Relaxed point defects in CoPSe (Pbca)

Each is one defect in a periodic cell, named by the atoms that it adds and removes. Nearby atoms may have rearranged, and its site needn't be the most stable one. Unless it was free, the lattice is the bulk crystal's, which may come from another functional.

One Se vacancy (Co32P32Se31, charge -2, atomic moments summing to 1.9 μB), relaxed in r2SCAN:
95
Lattice="0 11.319 0 11.1524 5.6595 0 0 5.6595 -11.1916" pbc="T T T"
P 2.067 7.479 -10.473
P 0.698 10.292 -10.467
P 6.284 10.299 -10.466
P 2.08 13.133 -10.46
P 7.679 13.113 -10.465
P 6.273 15.95 -10.462
P 7.661 18.787 -10.463
P 0.709 15.995 -10.415
Co 0.064 6.733 -9.931
Co 2.714 9.502 -9.858
Co 0.073 12.329 -9.851
Co 5.652 12.332 -9.852
Co 8.289 15.156 -9.851
Co 8.294 9.5 -9.849
Co 2.704 15.163 -9.845
Co 5.649 17.989 -9.849
Se 4.913 8.891 -9.213
Se 3.447 11.721 -9.214
Se 9.086 11.712 -9.205
Se 10.492 14.54 -9.218
Se 4.91 14.55 -9.208
Se 3.407 17.377 -9.202
Se 9.027 17.37 -9.218
Se 10.487 20.208 -9.205
Se 2.12 8.838 -7.58
Se 7.703 8.889 -7.57
Se 0.667 11.709 -7.578
Se 6.247 11.721 -7.586
Se 7.72 14.527 -7.563
Se 2.104 14.61 -7.571
Se 6.253 17.368 -7.574
Co 2.934 6.69 -6.936
Co 11.038 9.439 -6.895
Co 5.516 9.509 -6.937
Co 2.861 12.334 -6.945
Co 8.472 12.312 -6.935
Co 11.092 15.122 -6.944
Co 5.505 15.155 -6.935
Co 8.451 17.971 -6.946
P 10.596 12.948 -6.397
P 4.894 7.484 -6.319
P 3.486 10.285 -6.336
P 9.075 10.282 -6.306
P 4.874 13.122 -6.331
P 9.093 15.92 -6.324
P 3.494 15.98 -6.32
P 10.436 18.744 -6.32
P 0.702 3.877 -4.869
P 2.04 6.663 -4.927
P 7.655 6.679 -4.878
P 0.697 9.478 -4.887
P 6.283 9.515 -4.869
P 2.08 12.342 -4.878
P 7.679 12.349 -4.882
P 6.281 15.166 -4.873
Co 2.704 4.651 -4.251
Co 5.661 7.484 -4.255
Co 2.701 10.302 -4.262
Co 0.069 13.147 -4.278
Co 5.658 13.132 -4.261
Co 8.284 15.963 -4.259
Co 0.069 7.467 -4.248
Co 8.283 10.308 -4.246
Se 4.91 5.268 -3.626
Se 3.431 8.073 -3.634
Se 9.017 8.087 -3.627
Se 4.904 10.919 -3.624
Se 10.479 10.929 -3.607
Se 3.451 13.745 -3.629
Se 9.036 13.749 -3.629
Se 10.493 16.576 -3.633
Se 0.66 2.436 -2.014
Se 2.122 5.268 -1.976
Se 7.699 5.268 -1.981
Se 0.665 8.099 -1.966
Se 6.227 8.1 -1.976
Se 2.117 10.927 -1.969
Se 7.697 10.929 -1.968
Se 6.238 13.75 -1.98
Co 8.425 7.481 -1.368
Co 5.5 4.655 -1.344
Co 2.86 7.479 -1.336
Co 5.489 10.311 -1.338
Co 11.073 10.313 -1.344
Co 2.864 13.143 -1.349
Co 8.439 13.147 -1.337
Co 11.071 15.983 -1.327
P 10.425 6.712 -0.763
P 3.488 3.857 -0.731
P 4.871 6.692 -0.725
P 3.479 9.513 -0.722
P 9.062 9.505 -0.73
P 4.865 12.348 -0.722
P 10.451 12.353 -0.722
P 9.068 15.183 -0.723

One Se vacancy (Co32P32Se31, charge +1, atomic moments summing to 0.9 μB), relaxed in r2SCAN:
95
Lattice="0 11.319 0 11.1524 5.6595 0 0 5.6595 -11.1916" pbc="T T T"
P 2.092 7.481 -10.498
P 0.71 10.301 -10.48
P 6.28 10.289 -10.466
P 2.092 13.127 -10.465
P 7.67 13.119 -10.459
P 6.268 15.955 -10.465
P 7.654 18.789 -10.463
P 0.71 15.972 -10.423
Co 0.064 6.722 -9.956
Co 2.711 9.504 -9.862
Co 0.08 12.329 -9.853
Co 5.668 12.331 -9.851
Co 2.707 15.165 -9.851
Co 8.288 15.16 -9.862
Co 8.29 9.497 -9.841
Co 5.645 17.993 -9.847
Se 10.48 14.537 -9.272
Se 4.908 8.889 -9.213
Se 3.459 11.712 -9.221
Se 9.079 11.704 -9.219
Se 4.905 14.547 -9.218
Se 3.402 17.374 -9.21
Se 9.025 17.371 -9.227
Se 10.485 20.197 -9.198
Se 2.116 8.832 -7.588
Se 7.7 8.887 -7.572
Se 0.673 11.7 -7.585
Se 6.264 11.718 -7.572
Se 7.705 14.54 -7.589
Se 2.112 14.61 -7.574
Se 6.247 17.374 -7.571
Co 2.939 6.685 -6.941
Co 11.045 9.399 -6.901
Co 5.514 9.504 -6.938
Co 2.867 12.318 -6.949
Co 8.531 12.322 -6.937
Co 11.073 15.108 -6.94
Co 5.504 15.151 -6.943
Co 8.452 17.98 -6.945
P 4.888 7.479 -6.311
P 9.09 10.244 -6.302
P 3.489 10.278 -6.334
P 4.875 13.119 -6.333
P 9.053 15.941 -6.326
P 3.505 15.971 -6.319
P 10.431 18.731 -6.318
P 10.349 13.238 -6.202
P 0.712 3.876 -4.87
P 2.072 6.652 -4.925
P 7.652 6.682 -4.87
P 0.726 9.505 -4.868
P 6.278 9.512 -4.867
P 2.089 12.344 -4.879
P 7.66 12.331 -4.87
P 6.275 15.172 -4.873
Co 0.062 7.473 -4.265
Co 5.66 7.48 -4.254
Co 2.712 10.301 -4.262
Co 8.285 10.307 -4.252
Co 0.071 13.14 -4.278
Co 5.658 13.133 -4.267
Co 8.284 15.964 -4.254
Co 2.716 4.642 -4.249
Se 4.913 5.268 -3.621
Se 3.434 8.07 -3.636
Se 9.022 8.087 -3.624
Se 4.908 10.92 -3.624
Se 10.485 10.922 -3.615
Se 3.457 13.745 -3.631
Se 9.007 13.752 -3.606
Se 10.49 16.576 -3.632
Se 0.672 2.444 -1.997
Se 2.129 5.269 -1.978
Se 7.7 5.261 -1.974
Se 0.667 8.097 -1.966
Se 6.24 8.092 -1.973
Se 2.125 10.923 -1.974
Se 7.694 10.925 -1.973
Se 6.242 13.749 -1.98
Co 11.076 10.316 -1.351
Co 2.873 13.141 -1.358
Co 5.502 4.649 -1.345
Co 2.868 7.478 -1.344
Co 8.448 7.475 -1.344
Co 5.495 10.306 -1.341
Co 8.44 13.134 -1.335
Co 11.073 15.972 -1.325
P 10.434 6.685 -0.781
P 3.494 3.856 -0.734
P 4.878 6.687 -0.724
P 3.489 9.511 -0.727
P 9.065 9.52 -0.738
P 4.875 12.344 -0.727
P 10.451 12.348 -0.721
P 9.062 15.168 -0.719

One Se vacancy (Co32P32Se31, charge -1, atomic moments summing to 1 μB), loosely relaxed in r2SCAN:
95
Lattice="0 11.319 0 11.1524 5.6595 0 0 5.6595 -11.1916" pbc="T T T"
P 2.082 7.482 -10.485
P 0.702 10.303 -10.474
P 6.277 10.294 -10.467
P 2.082 13.133 -10.464
P 7.667 13.118 -10.456
P 6.269 15.956 -10.459
P 7.656 18.788 -10.462
P 0.702 15.976 -10.423
Co 0.058 6.72 -9.925
Co 2.709 9.506 -9.858
Co 8.287 9.502 -9.851
Co 5.652 12.333 -9.853
Co 8.285 15.16 -9.857
Co 0.075 12.336 -9.85
Co 2.702 15.168 -9.848
Co 5.644 17.992 -9.845
Se 10.477 14.544 -9.254
Se 4.908 8.893 -9.21
Se 3.448 11.719 -9.218
Se 9.06 11.71 -9.206
Se 4.902 14.551 -9.212
Se 3.396 17.377 -9.198
Se 9.026 17.373 -9.218
Se 10.48 20.214 -9.196
Se 2.119 8.84 -7.582
Se 7.706 8.888 -7.568
Se 0.666 11.703 -7.574
Se 6.244 11.721 -7.582
Se 7.715 14.531 -7.567
Se 2.104 14.606 -7.568
Se 6.254 17.372 -7.569
Co 2.935 6.692 -6.938
Co 11.042 9.444 -6.894
Co 5.518 9.508 -6.938
Co 2.86 12.329 -6.947
Co 8.472 12.318 -6.928
Co 11.087 15.111 -6.945
Co 5.503 15.157 -6.94
Co 8.458 17.971 -6.939
P 10.571 12.975 -6.393
P 4.889 7.485 -6.315
P 3.49 10.284 -6.338
P 9.077 10.28 -6.303
P 4.87 13.124 -6.334
P 9.088 15.921 -6.325
P 3.492 15.979 -6.322
P 10.44 18.753 -6.319
P 0.704 3.877 -4.87
P 2.05 6.658 -4.928
P 7.66 6.677 -4.873
P 0.704 9.479 -4.889
P 6.283 9.515 -4.869
P 2.083 12.339 -4.877
P 7.669 12.345 -4.878
P 6.282 15.17 -4.876
Co 0.069 7.465 -4.264
Co 5.669 7.483 -4.253
Co 2.705 10.297 -4.266
Co 0.072 13.142 -4.268
Co 5.653 13.139 -4.263
Co 8.29 15.962 -4.256
Co 2.708 4.647 -4.25
Co 8.283 10.309 -4.244
Se 4.912 5.269 -3.627
Se 3.438 8.07 -3.637
Se 9.024 8.088 -3.622
Se 4.906 10.92 -3.625
Se 10.483 10.928 -3.61
Se 3.45 13.744 -3.627
Se 9.033 13.744 -3.633
Se 10.494 16.573 -3.632
Se 0.669 2.443 -1.993
Se 2.124 5.271 -1.98
Se 7.7 5.263 -1.976
Se 0.665 8.099 -1.977
Se 6.241 8.095 -1.97
Se 2.122 10.923 -1.975
Se 7.694 10.929 -1.971
Se 6.241 13.749 -1.982
Co 5.498 4.652 -1.346
Co 2.861 7.483 -1.341
Co 8.449 7.478 -1.339
Co 5.494 10.31 -1.336
Co 11.074 10.318 -1.347
Co 2.868 13.142 -1.349
Co 8.438 13.14 -1.338
Co 11.073 15.975 -1.322
P 10.439 6.687 -0.761
P 3.489 3.86 -0.732
P 4.872 6.691 -0.726
P 3.485 9.514 -0.725
P 9.063 9.523 -0.73
P 4.872 12.348 -0.723
P 10.451 12.356 -0.722
P 9.062 15.17 -0.724

One interstitial Co atom (Co33P32Se32, charge +1, atomic moments summing to 1.9 μB), relaxed in r2SCAN:
97
Lattice="0 11.319 0 11.1524 5.6595 0 0 5.6595 -11.1916" pbc="T T T"
P 1.813 7.638 -10.608
Co 3.873 7.642 -10.531
P 0.659 10.325 -10.485
P 6.305 10.32 -10.486
P 2.078 13.143 -10.474
P 7.667 13.121 -10.466
P 6.319 15.893 -10.463
P 0.715 15.966 -10.467
P 7.693 18.762 -10.464
Co 0.048 6.693 -9.862
Co 8.29 9.498 -9.854
Co 2.654 9.591 -9.875
Co 0.075 12.348 -9.853
Co 5.662 12.332 -9.854
Co 8.295 15.144 -9.853
Co 2.718 15.16 -9.845
Co 5.786 17.867 -9.769
Se 3.441 11.742 -9.223
Se 9.022 11.707 -9.218
Se 4.925 14.514 -9.212
Se 10.467 14.563 -9.198
Se 9.053 17.375 -9.211
Se 10.495 20.218 -9.218
Se 4.935 9.011 -9.123
Se 3.552 17.27 -9.089
Se 0.677 6.062 -7.58
Se 2.124 8.887 -7.564
Se 7.716 8.882 -7.559
Se 0.67 11.718 -7.573
Se 6.249 11.711 -7.563
Se 2.133 14.548 -7.567
Se 7.712 14.539 -7.566
Se 6.286 17.342 -7.531
Co 2.879 6.666 -6.924
Co 5.512 9.499 -6.905
Co 11.083 9.505 -6.945
Co 2.867 12.329 -6.944
Co 8.448 12.327 -6.942
Co 5.512 15.144 -6.926
Co 11.079 15.16 -6.936
Co 8.457 17.986 -6.928
P 4.88 7.457 -6.311
P 3.489 10.294 -6.316
P 9.08 10.296 -6.324
P 4.873 13.117 -6.325
P 10.454 13.125 -6.325
P 3.504 15.946 -6.31
P 9.08 15.951 -6.317
P 10.455 18.79 -6.331
P 0.705 3.862 -4.879
P 2.081 6.694 -4.866
P 7.663 6.681 -4.865
P 0.707 9.514 -4.871
P 6.296 9.506 -4.855
P 2.074 12.344 -4.882
P 7.664 12.343 -4.874
P 6.288 15.169 -4.866
Co 2.707 4.656 -4.254
Co 0.075 7.485 -4.256
Co 2.71 10.31 -4.252
Co 8.292 10.309 -4.252
Co 0.071 13.146 -4.268
Co 5.657 13.138 -4.26
Co 5.657 7.477 -4.249
Co 8.29 15.966 -4.249
Se 3.441 13.76 -3.653
Se 4.911 5.267 -3.622
Se 3.451 8.096 -3.621
Se 9.023 8.093 -3.626
Se 4.914 10.919 -3.639
Se 10.485 10.934 -3.632
Se 9.03 13.752 -3.627
Se 10.488 16.589 -3.627
Se 0.62 2.45 -2.018
Se 2.094 5.296 -2.003
Se 7.7 5.261 -1.978
Se 0.663 8.103 -1.982
Se 6.242 8.083 -1.976
Se 2.118 10.929 -1.989
Se 7.706 10.917 -1.981
Se 6.253 13.76 -1.999
Co 11.057 10.321 -1.358
Co 2.802 13.17 -1.443
Co 5.495 4.654 -1.348
Co 2.86 7.486 -1.345
Co 8.431 7.473 -1.346
Co 5.517 10.275 -1.345
Co 8.449 13.135 -1.345
Co 11.073 15.974 -1.343
P 4.892 12.283 -0.864
P 3.485 3.901 -0.758
P 4.869 6.692 -0.724
P 10.414 6.679 -0.747
P 3.488 9.517 -0.72
P 9.061 9.509 -0.732
P 10.45 12.359 -0.73
P 9.068 15.167 -0.727

One interstitial Co atom (Co33P32Se32, charge +3), relaxed in r2SCAN:
97
Lattice="0 11.319 0 11.1524 5.6595 0 0 5.6595 -11.1916" pbc="T T T"
P 1.801 7.653 -10.619
Co 3.886 7.656 -10.527
P 0.658 10.313 -10.48
P 6.313 10.32 -10.502
P 2.066 13.143 -10.474
P 7.671 13.102 -10.467
P 0.71 15.958 -10.47
P 7.682 18.738 -10.456
P 6.346 15.846 -10.44
Co 0.058 6.693 -9.865
Co 8.283 9.487 -9.857
Co 2.684 9.582 -9.867
Co 0.075 12.348 -9.852
Co 5.655 12.32 -9.854
Co 2.725 15.176 -9.858
Co 8.304 15.127 -9.846
Co 5.774 17.795 -9.762
Se 9.028 11.696 -9.217
Se 3.431 11.753 -9.22
Se 4.923 14.498 -9.201
Se 10.473 14.554 -9.194
Se 9.059 17.361 -9.213
Se 10.489 20.212 -9.217
Se 4.884 9.055 -9.126
Se 3.578 17.285 -9.082
Se 0.674 6.054 -7.578
Se 7.713 8.871 -7.564
Se 0.666 11.711 -7.566
Se 6.248 11.7 -7.562
Se 2.129 14.544 -7.567
Se 7.717 14.523 -7.56
Se 2.121 8.881 -7.549
Se 6.294 17.317 -7.537
Co 2.879 6.666 -6.936
Co 5.508 9.489 -6.92
Co 11.079 9.498 -6.946
Co 2.866 12.323 -6.941
Co 8.447 12.317 -6.941
Co 5.512 15.133 -6.926
Co 11.081 15.152 -6.935
Co 8.457 17.975 -6.939
P 4.878 7.453 -6.32
P 3.491 10.29 -6.309
P 9.077 10.289 -6.322
P 4.873 13.108 -6.321
P 10.45 13.118 -6.325
P 3.505 15.94 -6.313
P 9.083 15.942 -6.318
P 10.45 18.785 -6.331
P 0.702 3.867 -4.878
P 2.079 6.696 -4.871
P 7.668 6.681 -4.868
P 0.705 9.516 -4.867
P 6.301 9.507 -4.862
P 2.069 12.349 -4.88
P 7.662 12.342 -4.871
P 6.291 15.174 -4.863
Co 2.706 4.662 -4.252
Co 0.075 7.485 -4.256
Co 5.661 7.482 -4.257
Co 0.072 13.146 -4.269
Co 5.653 13.142 -4.253
Co 8.291 15.967 -4.251
Co 2.713 10.316 -4.244
Co 8.29 10.309 -4.249
Se 4.912 5.279 -3.629
Se 3.452 8.101 -3.625
Se 9.024 8.097 -3.629
Se 4.92 10.927 -3.642
Se 10.483 10.938 -3.63
Se 3.436 13.766 -3.649
Se 9.029 13.756 -3.627
Se 10.486 16.592 -3.629
Se 0.617 2.452 -2.019
Se 2.088 5.301 -1.999
Se 7.705 5.272 -1.985
Se 0.66 8.107 -1.987
Se 6.247 8.103 -1.971
Se 2.113 10.93 -1.995
Se 7.711 10.925 -1.977
Se 6.258 13.781 -2.005
Co 5.499 4.672 -1.359
Co 11.06 10.325 -1.352
Co 2.809 13.158 -1.423
Co 2.856 7.501 -1.341
Co 8.43 7.478 -1.347
Co 5.532 10.309 -1.313
Co 8.441 13.141 -1.342
Co 11.072 15.981 -1.343
P 4.856 12.313 -0.913
P 3.504 3.939 -0.76
P 4.871 6.71 -0.728
P 10.41 6.684 -0.749
P 3.497 9.541 -0.719
P 9.065 9.512 -0.731
P 10.443 12.368 -0.728
P 9.068 15.173 -0.731

One interstitial Co atom (Co33P32Se32, charge -1), loosely relaxed in r2SCAN:
97
Lattice="0 11.319 0 11.1524 5.6595 0 0 5.6595 -11.1916" pbc="T T T"
P 1.808 7.652 -10.62
Co 3.843 7.645 -10.521
P 0.654 10.339 -10.494
P 6.305 10.311 -10.48
P 2.089 13.135 -10.468
P 7.66 13.125 -10.468
P 6.309 15.917 -10.466
P 0.723 15.975 -10.468
P 7.713 18.78 -10.467
Co 0.038 6.693 -9.865
Co 8.307 9.508 -9.859
Co 2.582 9.616 -9.89
Co 5.664 12.33 -9.855
Co 0.072 12.355 -9.857
Co 8.288 15.144 -9.855
Co 2.72 15.156 -9.844
Co 5.839 17.912 -9.773
Se 5.006 8.894 -9.156
Se 3.449 11.707 -9.229
Se 9.02 11.715 -9.219
Se 4.923 14.516 -9.217
Se 10.458 14.569 -9.205
Se 9.059 17.379 -9.214
Se 10.504 20.229 -9.218
Se 3.554 17.276 -9.091
Se 0.679 6.069 -7.585
Se 2.124 8.886 -7.583
Se 7.722 8.886 -7.558
Se 0.672 11.718 -7.583
Se 6.242 11.705 -7.572
Se 2.136 14.546 -7.57
Se 7.705 14.543 -7.57
Se 6.279 17.352 -7.533
Co 2.875 6.664 -6.914
Co 5.511 9.491 -6.913
Co 11.088 9.51 -6.945
Co 2.866 12.326 -6.947
Co 8.444 12.328 -6.943
Co 5.51 15.145 -6.923
Co 11.076 15.162 -6.937
Co 8.455 17.991 -6.927
P 4.876 7.454 -6.306
P 3.485 10.285 -6.327
P 9.083 10.298 -6.323
P 4.869 13.116 -6.326
P 10.453 13.128 -6.327
P 3.505 15.947 -6.311
P 9.077 15.955 -6.321
P 10.458 18.79 -6.336
P 0.708 3.864 -4.878
P 2.079 6.693 -4.86
P 7.656 6.685 -4.868
P 0.71 9.516 -4.877
P 6.285 9.512 -4.856
P 2.081 12.35 -4.882
P 7.661 12.345 -4.876
P 6.283 15.169 -4.864
Co 2.706 4.656 -4.253
Co 0.075 7.489 -4.259
Co 2.71 10.308 -4.259
Co 8.291 10.312 -4.253
Co 0.066 13.149 -4.273
Co 5.657 13.137 -4.265
Co 8.289 15.97 -4.253
Co 5.652 7.479 -4.245
Se 4.906 5.264 -3.614
Se 3.447 8.095 -3.615
Se 9.018 8.095 -3.629
Se 4.907 10.924 -3.627
Se 10.486 10.938 -3.634
Se 3.445 13.761 -3.636
Se 9.029 13.754 -3.63
Se 10.49 16.591 -3.627
Se 0.61 2.458 -2.029
Se 2.116 5.275 -1.983
Se 7.7 5.262 -1.979
Se 0.669 8.101 -1.98
Se 6.231 8.083 -1.975
Se 2.121 10.933 -1.987
Se 7.702 10.922 -1.98
Se 6.246 13.747 -1.997
Co 2.751 13.18 -1.465
Co 11.048 10.327 -1.363
Co 5.505 4.645 -1.347
Co 2.862 7.482 -1.343
Co 8.426 7.475 -1.348
Co 5.507 10.287 -1.342
Co 8.457 13.141 -1.348
Co 11.075 15.975 -1.344
P 10.414 6.683 -0.751
P 4.914 12.294 -0.754
P 3.538 3.793 -0.691
P 4.864 6.675 -0.723
P 3.488 9.518 -0.72
P 9.057 9.512 -0.732
P 10.454 12.361 -0.733
P 9.075 15.172 -0.731

One interstitial Co atom (Co33P32Se32, charge +2, atomic moments summing to 1 μB), relaxed in r2SCAN:
97
Lattice="0 11.319 0 11.1524 5.6595 0 0 5.6595 -11.1916" pbc="T T T"
P 1.831 7.622 -10.595
Co 3.903 7.664 -10.527
P 0.664 10.324 -10.484
P 6.307 10.329 -10.496
P 2.07 13.146 -10.478
P 7.672 13.112 -10.465
P 0.714 15.957 -10.464
P 7.681 18.745 -10.456
P 6.34 15.853 -10.439
Co 0.058 6.692 -9.863
Co 8.281 9.493 -9.856
Co 2.681 9.589 -9.876
Co 0.076 12.347 -9.852
Co 5.662 12.334 -9.855
Co 8.305 15.132 -9.845
Co 2.717 15.159 -9.841
Co 5.773 17.805 -9.769
Se 9.028 11.699 -9.219
Se 3.434 11.753 -9.223
Se 4.921 14.502 -9.199
Se 10.478 14.557 -9.199
Se 9.057 17.367 -9.212
Se 10.488 20.213 -9.217
Se 4.884 9.074 -9.128
Se 3.55 17.277 -9.089
Se 0.673 6.055 -7.576
Se 2.123 8.882 -7.556
Se 7.709 8.876 -7.566
Se 0.668 11.714 -7.571
Se 6.249 11.708 -7.563
Se 2.129 14.543 -7.565
Se 7.717 14.529 -7.562
Se 6.287 17.321 -7.545
Co 2.876 6.663 -6.929
Co 5.508 9.496 -6.916
Co 11.078 9.499 -6.944
Co 2.865 12.327 -6.939
Co 8.448 12.321 -6.941
Co 5.511 15.138 -6.929
Co 11.082 15.156 -6.936
Co 8.454 17.977 -6.941
P 4.874 7.455 -6.324
P 3.488 10.294 -6.31
P 9.077 10.291 -6.325
P 4.873 13.112 -6.321
P 10.452 13.122 -6.324
P 3.502 15.942 -6.311
P 9.082 15.945 -6.319
P 10.451 18.785 -6.329
P 0.702 3.863 -4.878
P 2.078 6.696 -4.867
P 7.666 6.68 -4.871
P 0.706 9.514 -4.868
P 6.297 9.506 -4.859
P 2.07 12.343 -4.876
P 7.663 12.342 -4.872
P 6.289 15.17 -4.868
Co 2.706 4.66 -4.254
Co 0.074 7.485 -4.255
Co 5.659 7.477 -4.261
Co 8.29 10.307 -4.254
Co 0.07 13.146 -4.266
Co 5.656 13.14 -4.258
Co 8.291 15.966 -4.251
Co 2.711 10.312 -4.244
Se 3.437 13.767 -3.655
Se 4.912 5.273 -3.627
Se 3.452 8.098 -3.625
Se 9.022 8.095 -3.628
Se 4.917 10.923 -3.635
Se 10.482 10.935 -3.63
Se 9.03 13.754 -3.625
Se 10.488 16.59 -3.626
Se 0.623 2.453 -2.014
Se 2.093 5.303 -2.004
Se 7.703 5.269 -1.982
Se 0.663 8.106 -1.983
Se 6.245 8.097 -1.973
Se 2.115 10.929 -1.983
Se 7.711 10.923 -1.977
Se 6.256 13.774 -2.007
Co 5.499 4.664 -1.356
Co 11.06 10.321 -1.356
Co 2.812 13.174 -1.436
Co 2.861 7.493 -1.345
Co 8.432 7.477 -1.346
Co 5.53 10.303 -1.312
Co 8.443 13.14 -1.342
Co 11.074 15.976 -1.341
P 4.852 12.313 -0.915
P 3.496 3.918 -0.769
P 4.87 6.702 -0.726
P 10.416 6.682 -0.748
P 3.49 9.524 -0.713
P 9.065 9.51 -0.731
P 10.448 12.362 -0.73
P 9.069 15.172 -0.729

One interstitial P atom (Co32P33Se32, charge +1), loosely relaxed in r2SCAN:
97
Lattice="0 11.319 0 11.1524 5.6595 0 0 5.6595 -11.1916" pbc="T T T"
P 2.068 7.554 -10.513
P 6.275 10.296 -10.467
P 7.639 13.131 -10.467
P 2.106 13.151 -10.458
P 0.722 15.932 -10.466
P 6.278 15.96 -10.469
P 7.656 18.786 -10.469
P 0.836 10.445 -10.433
Co 8.279 9.502 -9.855
Co 0.045 6.617 -9.82
Co 2.754 9.559 -9.824
Co 5.652 12.337 -9.849
Co 0.077 12.37 -9.844
Co 2.721 15.179 -9.845
Co 8.274 15.162 -9.824
Co 5.655 17.992 -9.848
Se 4.919 8.893 -9.206
Se 3.471 11.742 -9.197
Se 8.992 11.708 -9.208
Se 4.912 14.559 -9.212
Se 3.458 17.382 -9.213
Se 9.023 17.387 -9.214
Se 10.478 20.223 -9.209
Se 10.41 14.606 -9.029
Se 0.666 6.049 -7.564
Se 2.134 8.9 -7.566
Se 7.701 8.89 -7.574
Se 0.672 11.725 -7.559
Se 6.244 11.716 -7.57
Se 2.132 14.555 -7.569
Se 7.69 14.552 -7.552
Se 6.24 17.376 -7.57
Co 2.868 6.675 -6.951
Co 5.506 9.502 -6.937
Co 11.076 9.509 -6.946
Co 2.872 12.336 -6.94
Co 8.44 12.33 -6.931
Co 5.5 15.162 -6.936
Co 11.094 15.183 -6.894
Co 8.436 17.994 -6.948
P 4.872 7.47 -6.326
P 3.505 10.298 -6.314
P 9.069 10.293 -6.323
P 4.875 13.129 -6.324
P 10.448 13.125 -6.306
P 3.503 15.963 -6.333
P 9.073 15.967 -6.312
P 10.434 18.792 -6.348
P 0.712 3.859 -4.892
P 2.09 6.687 -4.873
P 7.653 6.68 -4.88
P 6.286 9.508 -4.871
P 2.089 12.331 -4.883
P 7.66 12.334 -4.865
P 6.286 15.169 -4.875
P 0.724 9.507 -4.843
Co 2.723 4.65 -4.266
Co 5.65 7.477 -4.26
Co 0.062 13.115 -4.295
Co 5.665 13.134 -4.263
Co 8.286 15.96 -4.256
Co 0.083 7.47 -4.249
Co 2.722 10.305 -4.244
Co 8.292 10.302 -4.246
Se 3.483 13.748 -3.653
Se 4.916 5.263 -3.627
Se 3.455 8.09 -3.621
Se 9.024 8.077 -3.623
Se 4.92 10.922 -3.624
Se 10.495 10.929 -3.63
Se 9.029 13.742 -3.625
Se 10.485 16.573 -3.631
Se 0.808 2.42 -2.205
Se 7.676 5.229 -2.003
Se 2.165 5.277 -1.982
Se 0.678 8.077 -1.98
Se 6.228 8.085 -1.992
Se 2.134 10.916 -1.976
Se 7.702 10.912 -1.983
Se 6.249 13.736 -1.984
Co 8.379 7.412 -1.37
Co 11.121 10.355 -1.364
Co 2.908 13.136 -1.378
Co 5.501 4.64 -1.344
Co 2.874 7.479 -1.337
Co 5.506 10.304 -1.346
Co 8.438 13.114 -1.347
Co 11.078 15.935 -1.343
P 3.515 3.851 -0.722
P 10.247 6.49 -0.717
P 4.876 6.681 -0.727
P 9.09 9.425 -0.696
P 3.501 9.513 -0.724
P 4.889 12.334 -0.724
P 10.439 12.36 -0.721
P 9.044 15.14 -0.735
P 0.009 2.762 -0.061

One interstitial P atom (Co32P33Se32, charge +3), loosely relaxed in r2SCAN:
97
Lattice="0 11.319 0 11.1524 5.6595 0 0 5.6595 -11.1916" pbc="T T T"
P 2.18 7.521 -10.474
P 6.282 10.3 -10.468
P 7.632 13.134 -10.468
P 2.102 13.152 -10.451
P 0.728 15.953 -10.456
P 6.264 15.956 -10.462
P 7.651 18.794 -10.471
P 0.854 10.467 -10.383
Co 8.285 9.507 -9.858
Co 0.057 6.688 -9.836
Co 2.779 9.552 -9.806
Co 5.651 12.337 -9.849
Co 0.059 12.368 -9.845
Co 2.72 15.178 -9.838
Co 8.264 15.17 -9.841
Co 5.654 17.994 -9.846
Se 4.933 8.897 -9.197
Se 3.474 11.746 -9.189
Se 8.997 11.721 -9.227
Se 4.91 14.55 -9.205
Se 3.489 17.351 -9.178
Se 9.012 17.4 -9.211
Se 10.477 20.23 -9.216
Se 10.406 14.618 -9.091
Se 0.663 6.054 -7.575
Se 2.143 8.891 -7.558
Se 7.7 8.891 -7.574
Se 6.243 11.714 -7.57
Se 7.689 14.55 -7.558
Se 2.13 14.55 -7.564
Se 6.242 17.373 -7.563
Se 0.669 11.718 -7.55
Co 11.069 9.511 -6.957
Co 2.867 6.667 -6.949
Co 5.505 9.501 -6.936
Co 2.868 12.331 -6.939
Co 8.437 12.332 -6.941
Co 5.497 15.16 -6.934
Co 11.087 15.162 -6.904
Co 8.435 17.994 -6.949
P 10.426 18.796 -6.358
P 4.871 7.467 -6.321
P 3.506 10.297 -6.313
P 9.062 10.298 -6.329
P 4.874 13.126 -6.323
P 10.438 13.121 -6.314
P 3.499 15.955 -6.321
P 9.063 15.961 -6.315
P 0.704 3.859 -4.896
P 2.087 6.68 -4.869
P 7.639 6.675 -4.884
P 0.718 9.5 -4.85
P 6.28 9.506 -4.871
P 2.086 12.327 -4.886
P 7.657 12.338 -4.874
P 6.279 15.168 -4.872
Co 2.71 4.644 -4.253
Co 5.643 7.475 -4.258
Co 0.045 13.115 -4.306
Co 5.662 13.131 -4.262
Co 8.28 15.963 -4.256
Co 0.08 7.47 -4.244
Co 2.713 10.299 -4.244
Co 8.29 10.304 -4.249
Se 3.483 13.747 -3.656
Se 4.907 5.263 -3.622
Se 3.446 8.084 -3.618
Se 9.007 8.08 -3.644
Se 4.914 10.919 -3.623
Se 10.486 10.919 -3.62
Se 9.023 13.744 -3.63
Se 10.477 16.572 -3.646
Se 0.819 2.39 -2.255
Se 7.68 5.245 -2.001
Se 2.138 5.251 -1.957
Se 0.663 8.075 -1.967
Se 6.212 8.085 -1.989
Se 2.137 10.901 -1.976
Se 7.686 10.928 -1.999
Se 6.25 13.745 -1.989
Co 8.384 7.448 -1.374
Co 2.925 13.123 -1.374
Co 5.503 4.646 -1.343
Co 2.853 7.472 -1.331
Co 11.081 10.241 -1.3
Co 5.502 10.3 -1.344
Co 8.437 13.117 -1.349
Co 11.079 15.956 -1.325
P 10.273 6.58 -0.788
P 3.532 3.849 -0.718
P 4.867 6.681 -0.721
P 3.5 9.507 -0.718
P 8.975 9.489 -0.729
P 4.902 12.337 -0.724
P 10.418 12.342 -0.713
P 9.044 15.149 -0.734
P 0.278 2.736 -0.053
